Relaxed structures from a DFT study of Mg on Al's site at the threading mixed (a+c) dislocation in AlN (P63mc)

They can include metastable forms and reference structures, such as a clean host or a free molecule. Learned potentials proposed many of the starting structures, and made any amorphous part.

The defect in the dipole's cell (Al335MgN336, net moment 1 μB), relaxed in r2SCAN:
672
Lattice="18.421 -18.8895 1.8583 18.7425 18.8895 -2.6399 0 0 9.9566" pbc="T T T"
N 13.554 11.796 -1.687
N 16.711 11.744 -1.459
N 22.893 11.658 -1.546
Al 27.486 7.238 -1.413
N 19.832 11.699 -1.421
Al 25.937 9.857 -1.272
N 21.558 14.377 -1.275
N 15.32 14.506 -1.31
N 18.474 14.42 -1.23
Al 26.066 4.583 -1.05
Al 24.433 7.211 -1.084
Al 13.503 9.942 -1.145
Al 15.113 7.203 -0.995
Al 22.874 9.874 -1.001
Al 24.46 12.522 -1.02
N 20.387 17.098 -0.966
Al 18.26 7.215 -0.883
Al 21.367 7.203 -0.912
Al 16.657 9.921 -0.934
Al 19.787 9.896 -0.889
Al 15.149 12.658 -0.909
N 17.304 17.155 -0.947
Al 27.891 2.037 -0.777
Al 16.836 4.515 -0.797
Al 19.958 4.519 -0.771
Al 23.035 4.522 -0.846
Al 18.302 12.6 -0.783
Al 21.406 12.571 -0.819
Al 31.408 1.258 -0.67
Al 24.844 1.855 -0.682
Al 34.494 0.991 -0.633
Al 18.681 1.819 -0.581
Al 21.768 1.82 -0.608
Al 16.962 15.334 -0.576
Al 20.071 15.284 -0.566
Al 29.584 -0.475 -0.535
Al 26.651 -0.789 -0.405
N 31.873 4.68 -0.305
Al 18.902 18.01 -0.263
Al 9.441 0.451 -0.07
Al 33.415 3.71 -0.093
Al 28.595 -3.381 0.041
N 7.096 4.412 -0.012
Al 6.551 0.776 0.057
Al 3.494 0.866 0.067
Al 27.195 -6.244 0.171
N 30.455 -4.185 0.189
Al 13.18 -3.684 0.234
N 28.98 4.646 0.323
N 8.837 7.096 0.306
Al 5.43 3.536 0.391
N 10.377 4.268 0.484
N 27.438 7.253 0.467
N 10.408 9.91 0.459
Al 30.378 -6.146 0.572
N 8.718 -4.668 0.632
Al 8.621 3.432 0.605
N 25.897 9.882 0.612
Al 11.768 -6.374 0.707
Al 30.551 3.882 0.725
Al 7.196 6.205 0.703
N 11.968 7.114 0.659
N 7.172 -7.276 0.79
N 26.052 4.561 0.83
N 24.413 7.213 0.803
N 13.526 9.939 0.772
N 32.643 -1.573 0.936
Al 29.017 6.404 0.883
N 15.129 7.19 0.917
N 22.85 9.89 0.891
N 24.411 12.561 0.867
Al 10.256 -9.021 0.974
Al 10.273 -3.877 0.998
N 13.68 4.41 0.966
N 23.044 4.508 1.046
Al 10.365 6.122 1.047
N 18.27 7.209 1.021
N 21.365 7.201 0.984
Al 27.471 9.009 1.038
N 16.666 9.926 0.974
N 19.78 9.905 1.011
N 15.162 12.672 1
Al 32.236 -3.395 1.132
N 27.94 1.958 1.107
N 16.856 4.494 1.111
N 19.975 4.505 1.129
N 18.288 12.621 1.12
N 21.373 12.597 1.077
Al 8.744 -6.416 1.201
N 5.82 -4.576 1.167
N 31.428 1.39 1.227
N 24.872 1.825 1.217
Al 11.94 8.97 1.204
N 29.563 -0.521 1.337
N 34.5 1.037 1.273
N 12.502 1.609 1.33
N 15.608 1.761 1.314
N 18.704 1.8 1.322
N 21.792 1.802 1.293
Al 25.981 6.348 1.304
N 20.021 15.32 1.334
N 16.919 15.359 1.328
Al 27.621 3.748 1.385
Al 13.558 6.257 1.422
Al 24.408 8.986 1.369
Al 13.531 11.768 1.38
N 7.793 -1.971 1.499
N 20.525 -0.908 1.527
N 23.607 -0.9 1.506
N 26.669 -0.835 1.488
Al 12.162 3.438 1.543
Al 22.928 6.307 1.542
Al 15.08 9.019 1.468
Al 22.91 11.653 1.542
N 4.724 -1.837 1.608
N 11.32 -1.333 1.633
N 14.354 -0.997 1.635
N 17.441 -0.92 1.567
Al 34.265 -0.796 1.625
Al 24.615 3.634 1.635
Al 16.716 6.313 1.6
Al 19.839 6.311 1.635
Al 18.223 9.013 1.588
Al 21.332 8.99 1.555
Al 16.696 11.725 1.613
N 18.854 18.05 1.635
N 22.323 -14.389 1.714
N 19.207 -14.338 1.729
Al 7.382 -3.751 1.728
N 22.344 -3.618 1.725
Al 15.323 3.581 1.719
Al 21.549 3.611 1.749
Al 19.83 11.687 1.658
Al 15.276 14.458 1.724
N 19.245 -3.615 1.751
N 25.478 -3.593 1.777
Al 31.321 -0.503 1.758
N 9.414 0.482 1.792
Al 18.452 3.613 1.775
N 33.388 3.787 1.778
Al 18.449 14.392 1.839
Al 21.544 14.356 1.807
N 16.154 -14.268 1.886
N 20.933 -11.687 1.873
N 24.08 -11.737 1.932
N 22.55 -9.02 1.933
N 20.94 -6.318 1.872
N 24.066 -6.322 1.907
N 16.176 -3.635 1.863
N 6.559 0.815 1.947
Al 23.374 0.918 1.929
Al 26.476 1.002 1.866
Al 29.583 1.396 1.908
Al 18.84 -17.979 1.953
N 17.836 -11.644 1.972
N 19.431 -8.992 1.957
N 17.844 -6.309 1.959
Al 4.393 -3.646 1.984
N 28.678 -3.477 1.951
Al 14.129 0.833 2.01
N 3.511 0.895 1.966
Al 17.199 0.897 1.989
Al 20.284 0.906 1.97
Al 33.04 2.006 2.034
N 16.344 -8.98 2.13
N 25.695 -9.029 2.055
N 27.219 -6.27 2.079
N 13.154 -3.76 2.1
Al 17.283 17.119 2.125
Al 20.362 17.072 2.109
Al 20.732 -15.297 2.217
N 14.769 -11.607 2.245
N 14.78 -6.342 2.183
Al 19.019 -1.803 2.205
Al 22.103 -1.8 2.175
Al 25.195 -1.762 2.179
Al 28.301 -1.606 2.167
Al 11.174 0.521 2.178
Al 17.664 -15.256 2.298
Al 15.949 -1.825 2.281
Al 9.486 -1.488 2.334
Al 6.342 -1.02 2.281
Al 3.24 -0.926 2.341
N 5.452 3.57 2.298
Al 22.474 -12.618 2.426
N 13.269 -8.973 2.447
Al 20.815 -4.507 2.371
Al 23.932 -4.499 2.386
Al 12.901 -1.97 2.395
Al 19.375 -12.581 2.452
Al 20.984 -9.903 2.511
Al 19.407 -7.2 2.522
Al 22.507 -7.212 2.49
N 30.416 -6.154 2.488
Al 17.742 -4.507 2.451
Al 27.102 -4.432 2.512
N 8.635 3.435 2.495
N 30.414 3.71 2.495
Al 16.32 -12.535 2.641
Al 17.902 -9.879 2.618
Al 24.106 -9.931 2.555
Al 25.647 -7.199 2.593
N 11.717 -6.344 2.586
N 7.222 6.221 2.612
N 11.727 -11.597 2.665
Al 16.346 -7.203 2.691
Al 14.72 -4.552 2.652
Al 8.191 1.591 2.652
Al 5.109 1.74 2.659
Al 2.027 1.8 2.664
Al 27.247 -9.951 2.751
N 10.146 -3.662 2.769
Al 31.96 4.608 2.807
N 28.958 6.365 2.763
Al 14.842 -9.854 2.878
N 10.206 -8.996 2.855
Al 28.798 -7.133 2.865
N 27.424 8.983 2.921
Al 13.297 -12.481 3.036
Al 13.298 -7.209 3.009
N 32.182 -3.437 3.022
N 10.419 6.122 2.97
N 8.689 -6.363 3.08
Al 11.705 -4.555 3.102
Al 30.483 -4.342 3.129
Al 7.098 4.372 3.05
N 11.975 8.958 3.121
N 25.929 6.315 3.191
Al 11.789 -9.854 3.263
N 27.523 3.673 3.25
N 13.587 6.241 3.333
N 24.371 8.969 3.258
N 13.558 11.784 3.286
Al 10.264 -7.249 3.449
N 12.144 3.447 3.436
Al 29.089 4.622 3.441
N 22.889 6.282 3.436
Al 8.806 7.082 3.367
N 15.099 9.017 3.378
N 22.894 11.658 3.432
N 34.222 -0.769 3.517
N 24.551 3.594 3.526
N 16.713 6.299 3.505
N 19.816 6.295 3.535
N 18.221 9.013 3.491
N 21.314 8.984 3.451
Al 10.373 9.898 3.527
N 16.709 11.748 3.522
N 7.283 -3.666 3.594
N 31.295 -0.536 3.632
N 15.302 3.56 3.625
N 21.503 3.58 3.648
Al 10.422 4.295 3.569
Al 27.486 7.238 3.566
N 19.832 11.699 3.557
Al 8.836 -4.626 3.749
N 18.419 3.587 3.678
Al 11.95 7.124 3.72
Al 25.937 9.856 3.706
N 18.481 14.42 3.744
N 21.56 14.377 3.702
N 15.33 14.517 3.652
N 23.324 0.88 3.83
N 26.426 0.954 3.767
N 29.532 1.318 3.795
Al 13.503 9.94 3.842
N 18.853 -17.949 3.855
Al 7.219 -7.258 3.887
N 4.325 -3.6 3.875
N 14.102 0.798 3.906
N 17.163 0.863 3.889
N 20.24 0.872 3.871
N 33.023 2.048 3.914
Al 26.066 4.582 3.928
Al 24.433 7.211 3.894
Al 32.627 -1.668 3.994
Al 13.657 4.452 4.028
Al 15.114 7.203 3.984
Al 16.655 9.922 4.045
Al 22.874 9.874 3.977
Al 24.461 12.522 3.958
N 20.389 17.099 4.011
N 17.306 17.159 4.031
N 20.747 -15.271 4.119
N 18.976 -1.837 4.104
N 22.061 -1.834 4.075
N 25.154 -1.802 4.078
N 28.244 -1.693 4.054
N 11.154 0.551 4.053
Al 23.035 4.522 4.132
Al 18.26 7.215 4.096
Al 21.367 7.203 4.066
Al 19.787 9.896 4.09
Al 15.14 12.658 4.069
N 17.668 -15.226 4.193
N 15.906 -1.865 4.178
N 9.428 -1.384 4.236
N 6.283 -0.966 4.184
N 3.185 -0.88 4.241
Al 27.89 2.031 4.201
Al 16.836 4.514 4.181
Al 19.958 4.519 4.207
Al 18.304 12.601 4.196
Al 21.407 12.57 4.159
N 19.372 -12.561 4.348
N 22.485 -12.596 4.328
Al 5.834 -4.598 4.264
N 17.697 -4.535 4.344
N 20.78 -4.531 4.271
N 23.903 -4.523 4.29
N 12.881 -2.025 4.274
Al 34.486 0.982 4.339
Al 31.401 1.243 4.308
Al 24.842 1.854 4.295
N 20.977 -9.896 4.411
N 19.38 -7.209 4.418
N 22.495 -7.221 4.393
N 27.074 -4.458 4.414
Al 29.57 -0.499 4.449
Al 12.503 1.675 4.401
Al 15.591 1.792 4.389
Al 18.681 1.819 4.398
Al 21.767 1.82 4.37
Al 16.989 15.337 4.409
Al 20.077 15.284 4.412
N 16.302 -12.511 4.527
N 17.879 -9.872 4.51
N 24.114 -9.928 4.462
N 25.65 -7.213 4.505
N 14.658 -4.588 4.536
N 8.14 1.654 4.543
Al 17.37 -17.036 4.58
N 16.302 -7.216 4.58
Al 7.74 -2.045 4.598
Al 17.423 -0.895 4.644
Al 20.502 -0.89 4.604
Al 23.581 -0.878 4.585
Al 26.646 -0.799 4.567
N 1.982 1.843 4.564
N 5.067 1.787 4.559
N 27.269 -9.966 4.667
Al 4.694 -1.869 4.686
Al 11.291 -1.214 4.728
Al 14.34 -0.954 4.711
N 31.873 4.679 4.672
Al 18.907 18.012 4.717
Al 19.245 -14.372 4.812
Al 22.344 -14.418 4.788
N 14.802 -9.861 4.764
N 28.813 -7.165 4.774
Al 19.229 -3.597 4.829
Al 22.317 -3.601 4.799
Al 25.432 -3.569 4.846
N 13.251 -12.5 4.914
N 13.24 -7.236 4.893
Al 20.931 -6.306 4.95
Al 16.174 -3.609 4.948
Al 9.44 0.451 4.908
Al 33.413 3.705 4.884
Al 16.213 -14.308 4.979
Al 24.075 -11.75 5.001
Al 20.947 -11.7 4.951
Al 19.442 -8.99 5.039
Al 22.544 -9.019 5.007
Al 17.849 -6.296 5.043
Al 24.044 -6.308 4.98
N 11.621 -4.635 4.97
N 30.282 -4.345 4.978
Al 6.55 0.776 5.035
Al 3.492 0.866 5.045
N 7.095 4.411 4.966
Al 17.871 -11.659 5.059
N 11.742 -9.877 5.145
Al 25.674 -9.031 5.122
Al 28.58 -3.465 5.051
Al 16.371 -8.978 5.219
Al 27.184 -6.253 5.15
Al 13.18 -3.684 5.212
Al 14.825 -11.629 5.339
N 10.206 -7.28 5.328
Al 14.801 -6.322 5.278
N 28.981 4.647 5.302
N 8.834 7.092 5.285
Al 5.429 3.535 5.369
N 27.438 7.253 5.445
N 10.395 9.894 5.444
Al 13.312 -8.985 5.541
Al 30.34 -6.175 5.544
N 10.377 4.266 5.463
N 8.718 -4.668 5.61
Al 8.621 3.431 5.583
N 11.968 7.111 5.637
N 25.897 9.883 5.591
Al 11.768 -6.374 5.686
Al 30.552 3.881 5.703
Al 7.194 6.203 5.682
Al 11.787 -11.624 5.763
N 7.172 -7.276 5.768
N 26.051 4.563 5.808
N 24.413 7.213 5.781
N 13.532 9.93 5.757
N 24.412 12.561 5.845
N 32.65 -1.555 5.91
N 13.68 4.409 5.945
Al 29.017 6.405 5.861
N 15.131 7.188 5.896
N 22.85 9.89 5.869
Al 10.256 -9.021 5.952
Al 10.273 -3.877 5.976
N 23.042 4.51 6.024
Al 10.364 6.121 6.025
N 18.27 7.209 5.999
N 21.365 7.202 5.962
Al 27.471 9.009 6.016
N 16.666 9.926 5.952
N 19.78 9.905 5.989
N 15.156 12.683 5.977
N 5.821 -4.576 6.145
N 27.936 1.962 6.084
N 16.856 4.493 6.089
N 19.974 4.506 6.108
N 18.289 12.622 6.098
N 21.373 12.597 6.056
Al 8.744 -6.416 6.179
Al 32.393 -3.345 6.242
N 34.501 1.045 6.245
N 31.425 1.391 6.203
N 24.864 1.832 6.194
Al 11.94 8.969 6.178
N 29.547 -0.522 6.321
N 12.502 1.609 6.309
N 15.607 1.761 6.292
N 18.702 1.8 6.3
N 21.788 1.803 6.271
Al 25.981 6.35 6.282
Al 24.408 8.987 6.348
Al 13.502 11.782 6.34
N 20.027 15.321 6.312
N 16.942 15.361 6.31
Al 27.621 3.752 6.361
Al 13.559 6.256 6.4
Al 15.08 9.018 6.446
N 17.325 -16.996 6.476
N 7.793 -1.97 6.477
N 17.439 -0.92 6.545
N 20.52 -0.908 6.505
N 23.595 -0.897 6.484
N 26.638 -0.809 6.458
Al 12.162 3.438 6.521
Al 22.927 6.308 6.52
Al 21.332 8.99 6.534
Al 22.91 11.652 6.521
N 4.724 -1.837 6.586
N 11.319 -1.334 6.611
N 14.353 -0.997 6.613
Al 34.28 -0.779 6.61
Al 24.612 3.639 6.613
Al 16.716 6.313 6.579
Al 19.839 6.312 6.613
Al 18.222 9.014 6.566
Al 16.691 11.728 6.586
Al 19.829 11.686 6.636
N 18.862 18.053 6.614
N 22.322 -14.39 6.692
N 19.206 -14.34 6.707
Al 7.383 -3.752 6.706
N 19.239 -3.615 6.729
N 22.329 -3.618 6.703
Al 31.31 -0.498 6.739
Al 15.323 3.581 6.697
Al 21.548 3.612 6.727
Al 15.302 14.461 6.741
N 16.174 -3.635 6.841
N 25.428 -3.59 6.752
N 9.413 0.483 6.771
Al 26.466 1.014 6.842
Al 18.452 3.613 6.753
N 33.388 3.788 6.755
Al 18.461 14.391 6.824
Al 21.548 14.355 6.786
Al 18.836 -17.98 6.931
N 16.152 -14.271 6.864
N 20.932 -11.688 6.851
N 24.079 -11.738 6.91
N 19.43 -8.993 6.936
N 22.548 -9.022 6.911
N 17.843 -6.309 6.938
N 20.937 -6.319 6.851
N 24.058 -6.323 6.886
N 28.483 -3.397 6.895
N 6.559 0.816 6.925
N 3.511 0.895 6.944
Al 20.282 0.906 6.948
Al 23.37 0.921 6.907
Al 29.577 1.398 6.884
N 17.835 -11.645 6.95
N 25.692 -9.031 7.033
Al 4.394 -3.646 6.962
Al 14.128 0.833 6.989
Al 17.198 0.897 6.968
Al 33.039 2.008 7.013
N 16.343 -8.98 7.108
N 27.207 -6.258 7.062
N 13.153 -3.76 7.079
Al 28.245 -1.596 7.135
Al 17.293 17.123 7.106
Al 20.367 17.072 7.089
Al 20.73 -15.298 7.195
N 14.769 -11.608 7.223
N 14.779 -6.342 7.162
Al 19.016 -1.803 7.183
Al 22.096 -1.8 7.153
Al 25.181 -1.759 7.151
Al 11.173 0.521 7.156
Al 17.662 -15.259 7.275
Al 15.947 -1.825 7.26
Al 9.486 -1.488 7.312
Al 6.342 -1.02 7.26
Al 3.242 -0.926 7.319
N 5.452 3.571 7.277
Al 19.374 -12.582 7.43
Al 22.473 -12.619 7.404
N 13.269 -8.974 7.425
N 30.394 -6.252 7.435
Al 17.739 -4.507 7.429
Al 20.807 -4.508 7.35
Al 23.911 -4.5 7.365
Al 12.9 -1.97 7.373
Al 20.983 -9.904 7.489
Al 24.104 -9.932 7.533
Al 19.405 -7.201 7.501
Al 22.504 -7.214 7.468
Al 27.056 -4.401 7.483
N 8.635 3.436 7.473
N 30.416 3.713 7.473
Al 16.319 -12.536 7.619
N 11.727 -11.597 7.643
Al 17.901 -9.88 7.596
Al 25.645 -7.197 7.568
N 11.717 -6.344 7.564
Al 14.719 -4.553 7.631
Al 8.191 1.592 7.63
Al 5.11 1.741 7.638
Al 2.028 1.801 7.643
N 7.223 6.224 7.592
Al 27.241 -9.957 7.732
Al 16.345 -7.204 7.669
N 10.146 -3.662 7.747
N 28.958 6.366 7.742
N 10.206 -8.996 7.833
Al 28.801 -7.141 7.838
Mg 30.271 -4.222 7.811
Al 31.961 4.61 7.785
Al 14.841 -9.855 7.856
N 10.419 6.124 7.948
N 27.424 8.983 7.9
Al 13.298 -12.482 8.014
Al 13.298 -7.209 7.987
Al 7.099 4.374 8.029
N 8.689 -6.363 8.058
Al 11.705 -4.556 8.08
N 32.27 -3.358 8.092
N 11.975 8.962 8.097
Al 11.79 -9.854 8.242
N 27.523 3.676 8.227
N 25.929 6.316 8.169
N 24.371 8.97 8.236
N 13.586 6.242 8.311
Al 8.808 7.087 8.346
Al 10.264 -7.249 8.427
N 12.143 3.448 8.414
Al 29.09 4.623 8.418
N 22.888 6.283 8.415
N 15.099 9.019 8.357
N 21.314 8.984 8.43
N 34.244 -0.746 8.499
N 24.551 3.595 8.505
Al 10.422 4.296 8.547
N 16.713 6.3 8.484
N 19.816 6.295 8.513
N 18.222 9.012 8.47
Al 10.382 9.912 8.502
N 7.283 -3.666 8.572
N 31.309 -0.514 8.607
N 15.302 3.56 8.604
N 21.503 3.58 8.626
Al 8.837 -4.627 8.727
N 26.429 0.96 8.747
N 18.419 3.587 8.657
Al 11.95 7.127 8.697
N 18.853 -17.947 8.832
N 20.241 0.872 8.85
N 23.327 0.881 8.809
N 29.537 1.335 8.773
Al 7.22 -7.258 8.865
N 4.327 -3.6 8.853
N 14.102 0.798 8.884
N 17.163 0.863 8.867
N 33.031 2.057 8.894
N 28.257 -1.663 9.049
Al 32.653 -1.634 8.987
N 11.155 0.551 9.031
Al 13.657 4.453 9.006
N 20.747 -15.27 9.097
N 18.978 -1.837 9.083
N 22.065 -1.833 9.055
N 25.165 -1.797 9.057
N 17.668 -15.224 9.17
Al 5.835 -4.599 9.243
N 15.907 -1.864 9.156
N 9.429 -1.384 9.215
N 6.285 -0.966 9.162
N 3.188 -0.88 9.219
N 19.373 -12.561 9.326
N 22.486 -12.595 9.307
N 17.699 -4.535 9.323
N 20.784 -4.53 9.251
N 23.916 -4.52 9.274
N 12.881 -2.025 9.252
N 20.978 -9.895 9.389
N 24.116 -9.924 9.441
N 19.381 -7.209 9.397
N 22.498 -7.219 9.372
N 27.116 -4.434 9.414
Al 12.503 1.676 9.379
Al 15.591 1.792 9.367
N 16.302 -12.511 9.505
N 17.88 -9.871 9.488
N 25.66 -7.205 9.483
N 14.658 -4.588 9.515
N 8.141 1.655 9.521
N 1.984 1.844 9.542
N 5.069 1.788 9.537
Al 17.372 -17.033 9.558
N 27.273 -9.956 9.65
N 16.303 -7.216 9.558
Al 7.741 -2.045 9.577
Al 17.424 -0.895 9.623
Al 20.504 -0.89 9.583
Al 23.585 -0.877 9.563
N 14.802 -9.86 9.742
Al 4.696 -1.869 9.664
Al 11.291 -1.214 9.707
Al 14.34 -0.954 9.689
Al 19.245 -14.371 9.79
Al 22.345 -14.417 9.766
N 28.839 -7.127 9.769
Al 19.231 -3.597 9.808
Al 22.322 -3.6 9.778
Al 25.445 -3.56 9.828
N 13.252 -12.499 9.892
Al 20.948 -11.699 9.93
N 13.241 -7.236 9.871
Al 20.933 -6.305 9.928
N 11.621 -4.635 9.949
Al 16.174 -3.609 9.926
Al 16.213 -14.308 9.956
Al 17.872 -11.658 10.037
Al 24.076 -11.748 9.979
Al 19.442 -8.99 10.017
Al 22.545 -9.017 9.986
Al 17.85 -6.296 10.021
Al 24.049 -6.307 9.958
N 11.742 -9.877 10.123
Al 25.676 -9.026 10.101
Al 16.372 -8.978 10.197
Al 14.825 -11.629 10.317
N 10.206 -7.279 10.306
Al 14.801 -6.322 10.256
Al 13.313 -8.985 10.52
Al 11.787 -11.623 10.742
N 17.331 -16.991 11.456
